Relaxed surfaces of CoAu2O5 (C2)

Miller indices refer to the conventional cell with roughly a = 11.5 Å, b = 5.9 Å, c = 12.5 Å, beta = 109.8°. A slab's termination, or an adsorbate's site, needn't be the most stable one. Unless it was free, the lattice is the bulk crystal's, which may come from another functional.

A (101) slab (32 Au, 16 Co and 80 O atoms, net moment 4.1 μB), relaxed in r2SCAN with the first 60 atoms held:
128
Lattice="5.8831 0 0 0 19.5815 0 0 0 27.9447" pbc="T T F"
O 1.793 0.371 11.792
O 0.573 2.564 11.848
O 1.197 5.266 11.785
O 2.403 7.445 11.817
O 1.757 10.154 11.778
O 0.558 12.335 11.798
O 1.214 15.058 11.776
O 2.418 17.248 11.81
Au 2.538 11.968 12.141
Au 2.55 2.195 12.18
Au 0.42 7.086 12.156
Co 0 10.538 12.233
Co 2.969 15.439 12.225
Au 0.444 16.873 12.153
Co 0.027 0.755 12.288
Co 2.942 5.655 12.281
Au 5.491 13.999 12.334
Au 5.48 4.226 12.372
Au 3.362 9.108 12.358
Au 3.386 18.902 12.361
O 4.156 1.136 12.737
O 3.499 3.859 12.716
O 4.698 6.04 12.736
O 5.345 8.749 12.697
O 4.139 10.928 12.729
O 3.515 13.63 12.665
O 4.735 15.823 12.721
O 5.36 18.527 12.704
O 0.592 0.896 13.951
O 2.361 5.8 13.972
O 0.592 10.704 13.994
O 2.552 15.591 13.972
O 4.139 0.672 15.216
O 5.345 2.851 15.248
O 4.698 5.56 15.209
O 3.499 7.741 15.229
O 4.156 10.464 15.207
O 5.36 12.654 15.241
O 4.735 15.358 15.224
O 3.515 17.551 15.28
Au 3.362 2.492 15.587
Au 5.48 7.374 15.573
Au 3.386 12.28 15.584
Au 5.491 17.183 15.611
Co 0 1.061 15.712
Co 2.942 5.945 15.664
Co 0.027 10.845 15.657
Co 2.969 15.742 15.719
Au 0.42 4.514 15.789
Au 2.55 9.405 15.765
Au 0.444 14.308 15.792
Au 2.538 19.213 15.803
O 2.403 4.155 16.128
O 0.573 9.036 16.096
O 2.418 13.933 16.135
O 0.558 18.847 16.147
O 1.757 1.446 16.167
O 1.197 6.334 16.16
O 1.793 11.229 16.152
O 1.214 16.123 16.169
O 0.447 0.177 7.273
O 2.496 5.049 7.274
O 4.16 9.955 7.924
O 4.627 14.873 8.149
O 1.641 10.631 8.239
O 4.099 0.101 8.301
O 4.73 4.937 8.299
O 3.547 7.133 8.289
O 5.341 2.258 8.41
Au 2.542 8.85 8.378
Au 3.314 11.728 8.392
O 5.276 12.114 8.477
O 1.291 15.589 8.522
O 3.481 16.97 8.547
Au 5.512 6.76 8.605
Au 0.385 13.805 8.58
Au 5.482 16.645 8.679
Co 0.001 0.462 8.842
Au 3.365 1.915 8.754
Co 2.96 5.333 8.841
Au 0.43 3.912 8.948
O 0.618 8.452 8.862
Co 5.794 10.283 8.978
O 2.351 13.385 8.972
Co 3.001 15.21 8.951
Au 2.525 18.646 8.978
O 1.75 0.882 9.321
O 1.2 5.737 9.301
O 2.413 3.552 9.374
O 0.555 18.246 9.384
O 5.334 0.625 10.577
O 3.524 5.533 10.562
O 5.261 10.272 10.587
O 3.602 15.16 10.578
O 3.569 6.192 17.334
O 5.286 1.353 17.374
O 5.353 10.956 17.374
O 3.512 15.935 17.42
O 1.767 10.735 18.647
O 0.555 12.927 18.577
O 1.2 15.611 18.652
O 2.374 17.862 18.715
Co 5.827 1.319 18.984
Co 3.081 6.191 18.954
O 2.373 8.026 19.048
Au 2.537 12.562 18.998
O 0.681 3.157 19.126
Co 0.016 11.15 19.121
Au 0.399 17.408 19.062
Au 5.477 14.556 19.209
Co 2.943 16.017 19.153
Au 3.351 9.719 19.324
O 3.618 4.376 19.476
O 3.499 14.209 19.539
O 5.311 19.067 19.461
Au 3.33 19.435 19.518
Au 2.59 2.69 19.616
Au 5.574 4.801 19.631
Au 0.452 7.651 19.567
O 5.317 9.358 19.633
O 4.123 11.542 19.646
O 4.724 16.347 19.705
O 1.654 0.932 19.776
O 1.364 5.886 19.763
O 4.696 6.576 20.027
O 4.199 1.594 20.077
O 0.471 11.442 20.684
O 2.487 16.231 20.728

A (100) slab (16 Au, 8 Co and 40 O atoms, net moment 8 μB), relaxed in r2SCAN:
64
Lattice="5.8831 0 0 0 12.4548 0 0 0 25.0498" pbc="T T F"
O 2.716 8.335 7.159
O 1.786 10.823 7.426
O 4.644 4.702 7.629
Au 2.706 4.432 7.704
Au 5.775 10.661 7.769
O 0.973 3.397 8.014
O 3.548 2.421 8.062
O 0.584 8.6 8.182
Co 2.323 9.324 8.403
O 4.093 9.896 8.549
Co 5.118 3.353 8.683
Au 1.861 1.841 8.933
Au 4.876 8.185 9.272
O 5.783 1.706 9.409
O 2.835 0.257 9.678
O 2.902 8.09 9.801
O 5.81 6.521 9.865
O 1.72 10.318 9.914
Au 4.812 0.137 10.143
O 4.719 4.08 10.173
Au 1.929 6.43 10.306
O 4.033 10.921 10.926
O 1.136 4.726 11.013
Co 2.271 11.514 11.092
Co 5.276 5.393 11.337
O 0.528 12.127 11.27
O 3.511 5.954 11.465
Au 5.633 10.422 12.023
Au 2.746 4.193 12.072
O 1.767 2.475 12.355
O 2.918 0.146 12.459
O 4.672 8.741 12.515
O 1.731 10.339 12.535
O 5.859 6.48 12.59
O 4.709 4.15 12.695
Au 5.687 2.432 12.978
Au 2.692 8.658 13.027
O 0.57 0.671 13.585
Co 2.334 1.232 13.713
O 3.47 6.953 13.78
O 4.078 1.9 14.036
Co 5.213 7.566 13.958
O 1.092 8.159 14.124
Au 4.871 0.196 14.744
O 1.777 2.545 14.877
Au 1.871 6.488 14.906
O 4.662 8.762 15.136
O 2.868 0.104 15.185
O 5.843 10.99 15.249
O 5.776 6.368 15.372
O 2.841 4.919 15.64
Au 1.934 10.895 15.778
Au 4.802 4.785 16.117
Co 2.176 3.272 16.367
O 1.151 9.185 16.501
Co 5.264 9.756 16.646
O 3.525 10.48 16.868
O 3.915 3.228 17.036
O 0.606 4.204 16.987
Au 5.648 2.194 17.346
Au 2.833 8.419 17.281
O 1.703 1.923 17.421
O 4.728 8.257 17.624
O 5.658 10.745 17.891

A (101) slab (32 Au, 16 Co and 80 O atoms, net moment 6 μB), relaxed in r2SCAN with the first 52 atoms held:
128
Lattice="5.8831 0 0 0 19.5815 0 0 0 26.7314" pbc="T T F"
Au 3.362 2.492 10.921
Au 5.48 7.374 10.907
Au 3.386 12.28 10.918
Au 5.491 17.183 10.945
Co 0 1.061 11.046
Co 2.942 5.945 10.998
Co 0.027 10.845 10.991
Au 0.42 4.514 11.123
Au 2.55 9.405 11.099
Au 0.444 14.308 11.126
Co 2.969 15.742 11.053
Au 2.538 19.213 11.137
O 0.573 9.036 11.43
O 1.757 1.446 11.501
O 2.403 4.155 11.462
O 1.197 6.334 11.494
O 1.793 11.229 11.486
O 2.418 13.933 11.469
O 1.214 16.123 11.502
O 0.558 18.847 11.481
O 5.302 1.206 12.737
O 5.494 10.997 12.737
O 3.534 15.884 12.716
O 3.534 6.11 12.759
O 1.757 0.966 13.974
O 0.558 3.147 13.994
O 1.214 5.87 13.972
O 2.418 8.06 14.006
O 1.793 10.765 13.989
O 0.573 12.957 14.045
O 1.197 15.66 13.981
O 2.403 17.838 14.013
Au 2.538 2.78 14.338
Au 0.444 7.686 14.349
Co 0 1.351 14.429
Co 2.969 6.251 14.422
Au 2.55 12.589 14.376
Au 0.42 17.48 14.352
Au 5.491 4.811 14.53
Co 0.027 11.148 14.484
Co 2.942 16.049 14.477
Au 3.386 9.714 14.557
Au 5.48 14.619 14.568
Au 3.362 19.501 14.554
O 4.139 1.74 14.925
O 3.515 4.442 14.861
O 4.735 6.635 14.917
O 5.36 9.34 14.9
O 4.156 11.53 14.934
O 3.499 14.253 14.912
O 4.698 16.434 14.932
O 5.345 19.143 14.893
O 1.716 0.432 7.007
O 1.24 5.321 6.976
O 1.722 10.237 6.963
O 1.244 15.128 7
O 4.25 1.179 7.348
O 0.566 2.569 7.314
O 4.588 6.071 7.322
O 2.387 7.465 7.287
O 4.254 10.97 7.313
O 0.574 12.373 7.289
O 4.592 15.868 7.345
O 2.395 17.259 7.321
Au 2.552 2.243 7.435
Au 0.403 7.136 7.405
Au 2.559 12.042 7.416
Au 0.408 16.935 7.444
Au 5.467 4.281 7.475
Au 3.372 9.179 7.457
Au 5.471 14.077 7.48
Au 3.375 18.968 7.497
Co 0.088 10.62 7.745
Co 0.082 0.82 7.789
Co 2.871 5.714 7.762
Co 2.88 15.509 7.783
O 3.511 3.915 7.942
O 5.331 8.807 7.905
O 3.516 13.704 7.954
O 5.33 18.601 7.968
O 0.679 0.861 9.406
O 2.262 5.75 9.373
O 0.713 10.615 9.365
O 2.292 15.547 9.406
O 4.134 0.684 10.474
O 4.702 5.567 10.458
O 4.156 10.475 10.458
O 4.726 15.373 10.482
O 5.342 2.852 10.579
O 3.498 7.737 10.552
O 5.368 12.646 10.555
O 3.508 17.546 10.599
O 0.568 1.509 16.141
O 2.414 6.395 16.153
O 0.582 11.324 16.18
O 2.376 16.204 16.168
O 4.131 1.273 17.387
O 5.341 3.466 17.373
O 4.716 6.168 17.4
O 3.505 8.354 17.395
O 4.139 11.058 17.422
O 5.341 13.248 17.408
O 4.709 15.954 17.411
O 3.505 18.147 17.39
Au 3.359 3.088 17.782
Au 5.489 7.977 17.806
Au 3.361 12.871 17.814
Au 5.488 17.77 17.794
Co 0.005 1.666 17.868
Co 2.958 6.557 17.891
Co 0.015 11.44 17.909
Co 2.955 16.349 17.9
Au 2.538 0.215 17.966
Au 0.428 5.108 17.97
Au 2.544 9.996 17.993
Au 0.421 14.896 17.986
O 2.402 4.744 18.315
O 0.571 9.633 18.341
O 2.395 14.534 18.325
O 0.565 19.432 18.306
O 1.788 2.02 18.416
O 1.178 6.909 18.439
O 1.171 16.704 18.442
O 1.794 11.799 18.459
O 5.44 1.905 19.443
O 3.425 6.789 19.465
O 5.439 11.691 19.478
O 3.402 16.592 19.471

A (201) slab (24 Au, 12 Co and 60 O atoms, net moment 8 μB), relaxed in r2SCAN with the first 39 atoms held:
96
Lattice="5.8831 0 0 2.9415 15.3754 0 0 0 27.8956" pbc="T T F"
O 5.345 5.361 11.48
Au 6.303 7.102 11.636
O 7.08 8.959 11.591
O 5.494 13.782 11.763
O 4.139 3.23 11.934
Au 3.362 5.087 11.89
O 2.403 6.829 12.046
Co 5.883 3.72 12.331
O 3.515 0.61 12.6
Au 2.538 2.347 12.739
O 1.757 4.197 12.689
O 3.534 9.024 12.875
Au 5.491 0.324 13.005
O 7.676 13.835 13.034
O 0.558 2.066 13.156
Co 5.91 14.32 13.432
O 2.418 11.203 13.655
Au 3.386 12.938 13.823
O 4.156 14.792 13.785
O 5.302 4.238 13.948
O 7.097 9.061 14.111
Au 6.327 10.914 14.073
O 5.36 12.649 14.241
Co 2.969 9.532 14.464
O 6.441 6.411 14.74
Au 5.491 8.152 14.891
O 4.735 10.017 14.861
O 6.475 14.829 15.021
O 1.757 4.28 15.207
Au 2.538 6.13 15.156
O 3.515 7.867 15.296
Co 5.883 4.757 15.565
O 2.403 1.648 15.85
Au 3.362 3.39 16.006
O 4.139 5.247 15.961
O 2.552 10.07 16.133
Au 0.42 1.375 16.26
O 4.139 14.893 16.304
O 5.345 3.116 16.416
O 7.192 6.927 7.223
O 4.592 7.844 7.546
O 2.401 9.183 7.537
Au 6.335 8.943 7.555
Au 5.52 6.085 7.875
Co 2.859 7.55 8.085
Au 2.604 3.986 8.219
O 6.517 4.389 8.16
O 1.768 2.155 8.259
O 3.571 5.73 8.293
O 4.277 2.906 8.432
O 6.382 12.585 8.614
Au 3.402 1.185 8.935
Co 6.02 2.746 9.176
O 5.357 14.855 9.194
O 5.338 0.906 9.462
Au 3.388 14.564 9.581
O 2.415 7.695 9.705
O 4.167 12.718 9.675
Co 5.948 13.207 10.087
O 3.503 10.082 10.353
Au 2.574 11.833 10.491
O 7.704 13.698 10.458
Au 5.497 9.835 10.741
O 0.625 3.14 10.75
O 4.714 7.977 10.772
O 6.476 11.564 10.965
Co 2.973 8.48 11.247
Co 5.918 15.37 16.646
O 3.546 12.293 16.953
O 4.711 0.499 17.126
O 6.464 5.288 17.197
Au 8.444 14.018 17.16
O 4.77 10.152 17.412
Au 5.529 12.013 17.421
O 6.456 13.762 17.556
Co 3.014 10.633 17.803
O 5.373 7.5 17.952
O 2.363 0.692 18.201
Au 6.358 9.233 18.187
O 7.11 11.093 18.24
Au 3.392 7.222 18.44
O 4.144 5.355 18.477
O 2.45 8.959 18.608
Co 5.904 5.856 18.838
Au 2.557 4.493 19.349
O 1.802 6.344 19.278
O 3.448 11.217 19.291
O 3.523 2.76 19.415
O 6.467 4.209 19.733
Co 2.822 0.984 19.798
Au 5.467 2.488 19.906
O 4.566 0.734 20.315
O 5.451 6.461 20.312
O 5.312 14.793 20.523
Au 3.369 15.037 20.478
O 1.268 1.697 20.613

A (001) slab (8 Au, 4 Co and 20 O atoms, net moment 4 μB), relaxed in r2SCAN with the first 12 atoms held:
32
Lattice="5.8831 0 0 -2.9415 5.7338 0 0 0 25.8151" pbc="T T F"
O 0.592 1.818 10.758
O -2.384 4.931 11.541
Au -0.404 5.43 11.485
O 4.139 0.881 11.637
Co 0 0.896 12.268
O 1.757 0.932 12.863
Au 3.362 2.117 13.024
O -0.538 2.607 12.967
O 5.302 0 13.71
Au 0.42 3.616 14.395
O 2.403 3.126 14.452
O -1.185 4.801 14.556
O 2.102 0.509 6.899
Au 0.272 0.441 7.394
O -0.354 2.254 7.662
O 1.422 5.72 7.929
Au 3.127 1.461 8.262
O 1.789 2.927 8.601
Co 0.069 2.723 9.374
O 4.147 2.761 9.579
Au 2.592 3.977 10.055
O 0.558 4.427 10.095
Co 2.933 4.885 15.142
O 1.2 4.784 15.822
Au 2.563 0.256 15.945
O 0.618 0.879 15.882
O 3.476 4.21 16.726
O 3.577 1.22 17.331
Au -0.336 1.826 17.413
Co 3.012 2.955 17.797
O 1.359 2.636 17.96
O -1.367 2.924 18.692
